Relaxed structures: amorphous Fe36Co34B30

A learned potential made each cell by melting and quenching, and DFT then relaxed it at 0 K.

A cell of the glass, with its volume free (30 B, 34 Co and 36 Fe atoms), relaxed in r2SCAN:
100
Lattice="9.8263 0 0 0 9.8263 0 0 0 9.8263" pbc="T T T"
Co 3.489 0.534 0.001
Fe 3.196 5.595 0.004
Co 7.477 1.737 0.332
B 1.208 6.375 0.447
Fe 2.788 8.026 0.369
Fe 0.068 8.084 0.384
B 0.637 2.336 0.485
Co 5.228 2.763 0.484
B 5.174 4.88 0.512
Co 2.746 2.725 0.557
Co 7.57 6.202 0.853
Fe 1.227 0.431 1.023
Fe 1.09 4.362 1.013
B 8.78 9.771 1.022
B 5.757 0.954 1.211
Fe 8.5 3.839 1.19
Fe 4.995 8.948 1.207
B 6.551 7.763 1.54
B 8.278 8.07 1.604
B 3.095 9.545 1.841
Fe 4.982 6.436 1.983
Co 9.026 1.644 2.147
Co 3.843 4.17 2.107
Co 6.331 4.335 2.061
Co 2.289 6.224 2.134
B 1.646 8.425 2.103
Fe 9.663 6.342 2.164
Co 4.019 1.597 2.298
Co 7.115 9.664 2.337
Fe 1.614 2.386 2.531
B 7.971 5.257 2.73
Fe 6.673 2.163 2.782
Co 9.51 9.128 2.879
B 2.034 4.321 3.009
Co 3.609 7.983 3.026
B 5.739 8.223 3.063
Fe 9.491 3.934 3.267
Fe 7.589 7.166 3.356
Co 2.09 0.183 3.549
B 5.407 5.189 3.553
B 8.153 0.783 3.797
B 1.284 5.613 3.845
Fe 4.792 0.126 3.87
Fe 1.262 7.607 3.937
Fe 3.446 5.599 4.141
Co 5.105 3.209 4.15
Fe 0.185 1.631 4.402
Fe 3.042 2.171 4.603
Co 7.2 4.781 4.568
B 9.039 8.081 4.626
Fe 5.394 7.119 4.837
Fe 6.924 9.121 4.785
B 0.496 9.391 4.771
Co 1.359 3.861 4.914
Fe 9.406 5.914 4.942
Fe 7.677 2.342 5.135
B 5.188 5.012 5.246
B 9.187 3.781 5.349
Fe 3.101 8.391 5.268
B 3.957 0.532 5.688
B 4.998 8.946 5.841
Fe 1.98 6.305 5.907
Co 7.742 7.126 6.015
Fe 8.706 0.207 6.213
Fe 1.753 0.53 6.197
Co 3.503 4.358 6.208
Fe 0.405 8.065 6.295
Co 5.998 0.823 6.419
Fe 5.928 3.446 6.439
B 2.057 2.791 6.532
Co 0.049 2.4 6.703
Co 3.923 2.094 6.936
Co 8.142 4.543 6.937
Co 5.976 5.784 6.947
Co 0.67 4.757 7
B 2.292 8.124 7.076
B 9.293 6.346 7.218
Fe 6.22 8.307 7.444
Fe 4.023 6.973 7.482
Co 3.75 9.459 7.504
Co 7.559 2.128 7.72
B 2.734 5.468 7.71
B 7.511 0.118 8.006
Co 8.75 8.12 8.108
B 7.494 6.408 8.231
B 5.642 2.582 8.288
Co 1.387 6.788 8.329
Co 1.783 1.582 8.395
Fe 4.528 4.349 8.401
Co 2.078 3.809 8.457
Fe 1.329 9.206 8.461
Fe 9.367 3.241 8.835
Fe 5.628 0.636 8.853
B 3.927 2.255 8.85
Co 9.295 0.68 9.01
Fe 6.907 4.295 9.061
B 4.646 8.542 9.067
Fe 9.305 5.629 9.229
Co 5.608 6.755 9.361
Co 7.258 8.866 9.78

A cell of the glass, with its volume free (30 B, 34 Co and 36 Fe atoms), relaxed in r2SCAN:
100
Lattice="9.8319 0 0 0 9.8319 0 0 0 9.8319" pbc="T T T"
B 6.585 2.92 0.665
Co 8.624 2.403 0.819
Fe 1.418 5.781 0.772
Co 4.665 9.653 0.807
Co 6.673 0.931 0.862
Fe 2.837 1.944 0.909
B 5.691 7.903 1.041
B 2.538 9.49 1
Fe 4.813 5.718 1.115
Fe 0.944 3.37 1.397
Co 7.73 8.492 1.441
B 8.373 6.534 1.478
Co 0.754 0.636 1.646
Fe 3.275 7.619 1.64
Co 7.251 4.54 1.732
Fe 0.56 7.953 1.734
B 8.486 0.638 1.779
Co 4.877 2.703 1.854
Co 2.921 4.628 2.223
B 5.459 0.768 2.509
B 8.91 3.489 2.476
Fe 9.559 5.421 2.608
Fe 6.569 6.604 2.594
Co 3.341 0.438 2.712
Fe 7.095 2.335 2.822
B 9.336 9.434 2.94
Co 5.369 8.644 2.983
B 1.643 1.705 3.051
Co 5.455 4.28 3.446
Fe 7.367 0.028 3.511
Fe 9.372 1.671 3.573
Co 1.684 6.46 3.559
Co 8.844 7.581 3.602
B 3.518 8.278 3.563
Co 3.169 2.781 3.68
Fe 4.208 6.201 3.704
Fe 1.459 9.104 3.703
Fe 0.895 3.656 3.801
B 6.809 7.907 4.25
Co 5.268 1.718 4.279
B 2.707 4.668 4.304
Fe 8.177 3.833 4.427
Fe 6.886 5.844 4.888
B 2.697 7.881 5.015
Co 3.791 9.697 5.019
B 6.126 3.382 5.056
Co 9.453 5.607 5.071
Fe 1.609 1.513 5.248
Fe 4.947 7.632 5.412
Fe 9.429 9.741 5.368
B 3.603 1.873 5.517
Fe 7.431 1.831 5.598
B 9.556 2.448 5.566
Co 4.025 3.849 5.735
Co 0.822 7.457 5.654
Co 6.603 9.439 5.68
B 1.795 9.306 5.764
B 5.076 5.648 5.858
Fe 2.954 6.023 5.87
Fe 8.143 7.644 5.883
Fe 1.294 4.187 6.06
B 3.191 0.557 6.727
Co 6.162 4.263 6.84
Fe 5.17 1.796 6.87
Co 8.678 3.719 6.975
Fe 2.944 8.194 7.146
B 0.606 2.498 7.208
Co 6.387 6.908 7.343
Co 4.998 9.209 7.285
B 7.986 9.198 7.335
Co 8.889 1.206 7.419
B 2.858 4.485 7.435
Fe 1.294 0.402 7.539
Fe 2.734 2.444 7.524
Fe 9.086 5.953 7.46
B 6.821 0.592 7.554
Co 0.088 8.373 7.628
B 4.51 3.658 7.902
Fe 4.366 5.805 7.934
Fe 1.699 6.215 7.96
B 7.374 4.995 8.153
B 8.093 7.708 8.233
Fe 7.068 2.476 8.454
Co 0.937 4.16 8.524
B 9.114 2.805 8.713
Co 3.297 0.34 8.813
B 5.514 0.62 8.832
Co 6.683 8.882 9.047
Co 4.504 7.792 9.141
Co 0.899 1.932 9.292
Co 4.735 2.278 9.371
Co 5.892 4.385 9.351
Fe 1.903 8.066 9.397
Fe 8.984 9.781 9.545
B 1.367 0.131 9.637
Fe 3.166 4.22 9.591
B 3.167 6.373 9.648
Fe 8.8 4.729 9.711
Fe 6.941 6.539 9.718
Co 9.417 7.1 9.651

A cell of the glass, with its volume free (30 B, 34 Co and 36 Fe atoms), relaxed in r2SCAN:
100
Lattice="9.8363 0 0 0 9.8363 0 0 0 9.8363" pbc="T T T"
Fe 1.655 5.69 0.181
Co 2.697 1.13 0.341
B 0.547 1.485 0.321
Co 5.526 6.84 0.343
Fe 8.555 0.13 0.353
Fe 5.459 4.47 0.414
Fe 7.65 5.663 0.416
Co 5.041 1.886 0.62
B 3.686 6.094 0.56
B 9.592 5.595 0.809
Fe 9.512 7.738 0.767
Fe 5.93 9.315 0.769
B 6.975 1.353 0.919
Fe 1.406 3.093 1.392
Fe 2.019 7.676 1.46
Fe 9.068 1.838 1.918
Co 3.755 9.56 1.922
B 4.809 3.337 2.014
Co 3.441 4.799 2.004
Fe 7.256 7.756 2.021
Co 1.124 0.15 2.087
B 8.731 6.358 2.123
Fe 8.39 4.295 2.279
Fe 4.356 7.218 2.267
B 8.982 9.365 2.282
Co 3.253 2.126 2.474
Co 6.631 2.665 2.505
Fe 5.999 5.232 2.571
Fe 0.738 5.581 2.601
Fe 7.224 0.422 2.712
B 5.571 8.942 2.765
B 0.233 3.447 2.997
B 2.58 6.18 3.129
Co 9.641 7.933 3.423
B 2.663 0.449 3.571
Fe 2.137 4.038 3.727
Co 4.867 0.965 3.837
B 8.632 2.621 3.763
B 5.931 7.013 3.762
Fe 2.275 8.064 3.758
Fe 7.928 6.184 3.968
Fe 0.916 1.84 4.102
Fe 4.894 3.506 4.061
B 1.07 9.624 4.28
Fe 4.118 5.987 4.427
Co 6.952 8.661 4.359
Fe 4.483 8.46 4.456
Co 7.243 3.784 4.62
Fe 9.646 4.479 4.739
B 6.11 5.41 4.684
Co 3.043 2.329 5.029
Co 9.013 9.83 5.01
Fe 6.997 1.516 5.064
Fe 1.761 5.957 5.142
B 5.644 0.026 5.383
B 3.428 4.265 5.355
Co 2.844 9.824 5.518
Fe 8.585 7.496 5.786
Fe 1 8.122 5.829
Fe 9.182 2.397 5.852
Fe 5.81 6.983 6.088
B 1.346 2.617 6.317
Co 5.297 4.483 6.295
Fe 7.858 5.23 6.377
B 3.481 5.633 6.406
B 0.072 5.959 6.36
Co 4.864 1.574 6.583
Co 3.399 7.619 6.589
B 4.685 9.171 6.592
Co 0.848 0.572 6.791
B 8.31 0.817 6.801
Co 6.931 9.242 6.759
B 2.721 1.635 6.917
Fe 7.262 2.927 7.226
Co 3.006 3.688 7.19
Co 0.156 4.115 7.277
B 7.4 7.327 7.44
Fe 1.717 6.154 7.607
B 1.812 8.402 7.728
Fe 9.164 8.82 7.825
Co 3.263 9.826 7.91
Co 6.458 5.659 8.212
Co 5.234 3.184 8.328
Co 9.131 6.325 8.334
Co 5.28 8.204 8.266
Co 9.079 1.619 8.433
B 8.138 4.458 8.406
Fe 4.08 5.702 8.37
B 3.65 1.93 8.507
Co 1.49 2.284 8.488
Fe 6.553 0.883 8.615
B 1.698 4.28 8.622
B 1.041 7.492 9.065
Co 3.192 7.85 9.328
Co 7.421 7.987 9.286
Co 1.06 9.525 9.285
B 4.28 9.804 9.607
Fe 9.63 3.816 9.652
Co 7.37 3.089 9.834
Co 3.265 3.591 9.762

A cell of the glass, with its volume free (30 B, 34 Co and 36 Fe atoms), relaxed in r2SCAN:
100
Lattice="9.8379 0 0 0 9.8379 0 0 0 9.8379" pbc="T T T"
Co 8.492 0.629 0.093
Fe 0.946 5.074 0.085
Fe 7.67 6.457 0.206
Co 3.628 9.165 0.278
Fe 6.963 2.452 0.403
Co 4.362 2.693 0.488
Fe 3.615 5.214 0.503
Co 0.904 8.903 0.779
Fe 8.647 4.353 0.918
Co 5.963 4.589 0.909
B 8.822 2.287 1.328
Co 8.114 8.48 1.435
Fe 5.634 0.318 1.469
Co 5.154 6.812 1.618
Fe 2.191 3.406 1.651
Co 2.589 7.459 1.796
B 1.922 5.593 1.886
Fe 0.098 6.672 1.879
B 2.413 9.629 1.857
Co 0.723 1.14 1.958
B 5.768 2.178 2.094
B 6.294 8.266 2.376
Co 7.398 6.184 2.506
Fe 7.701 1.062 2.577
Fe 3.53 1.377 2.629
Co 4.594 3.562 2.738
Fe 7.078 3.641 2.793
B 8.901 4.994 2.941
B 5.678 5.232 2.888
Fe 4.166 8.709 2.932
Co 9.38 3.023 3.042
Fe 3.561 5.615 3.177
B 7.663 7.99 3.447
Co 9.359 9.171 3.362
Co 1.034 4.749 3.48
B 2.843 3.511 3.591
Co 2.01 9.4 3.858
B 9.4 1.246 3.986
Co 5.865 1.902 4.17
Fe 1.528 2.02 4.156
Fe 9.114 6.654 4.228
Fe 5.748 6.931 4.18
Fe 6.058 9.369 4.215
B 7.897 2.497 4.325
Fe 1.943 6.916 4.319
B 4.007 0.491 4.522
Co 8.032 4.543 4.777
B 0.419 8.229 4.801
Fe 5.332 4.487 4.932
Co 3.742 2.451 5.075
Co 7.85 0.705 5.195
B 3.856 6.13 5.179
Fe 2.477 4.486 5.354
Fe 3.919 8.356 5.433
Fe 8.006 8.281 5.554
Co 0.298 0.171 5.656
Fe 9.59 2.713 5.746
Fe 0.282 5.136 5.943
B 1.803 8.538 5.879
Co 2.633 0.577 6.139
B 8.305 6.19 6.141
B 1.951 2.503 6.203
Co 5.081 0.7 6.342
Co 7.043 2.613 6.254
B 5.977 8.607 6.271
B 5.103 2.852 6.484
Fe 5.337 6.605 6.529
Co 0.167 7.417 6.662
Fe 2.586 6.717 6.77
Fe 6.917 4.848 6.941
B 8.483 1.262 7.073
Fe 4.108 4.614 7.124
Co 0.795 1.532 7.613
Fe 1.311 3.869 7.646
Co 3.441 2.322 7.73
Co 7.426 7.303 7.653
Co 6.99 9.645 7.688
B 1.012 5.972 7.932
Co 4.604 8.401 7.934
Fe 9.291 9.353 7.899
B 3.63 0.35 7.997
Fe 1.845 9.087 8.029
Co 8.936 5.418 8.144
B 7.062 1.692 8.211
Fe 8.572 3.117 8.209
B 3.864 6.383 8.314
Co 5.79 3.3 8.366
B 2.555 5.227 8.497
Co 5.686 5.97 8.86
Co 5.291 0.902 8.954
B 7.255 4.535 9.128
Fe 9.731 7.375 9.203
B 7.988 8.543 9.232
B 2.609 3.535 9.296
Co 2.218 7.151 9.288
B 0.571 0.623 9.392
Fe 2.497 1.295 9.828
Fe 0.494 2.688 9.828
B 4.214 7.264 9.783
Fe 6.073 8.398 9.819
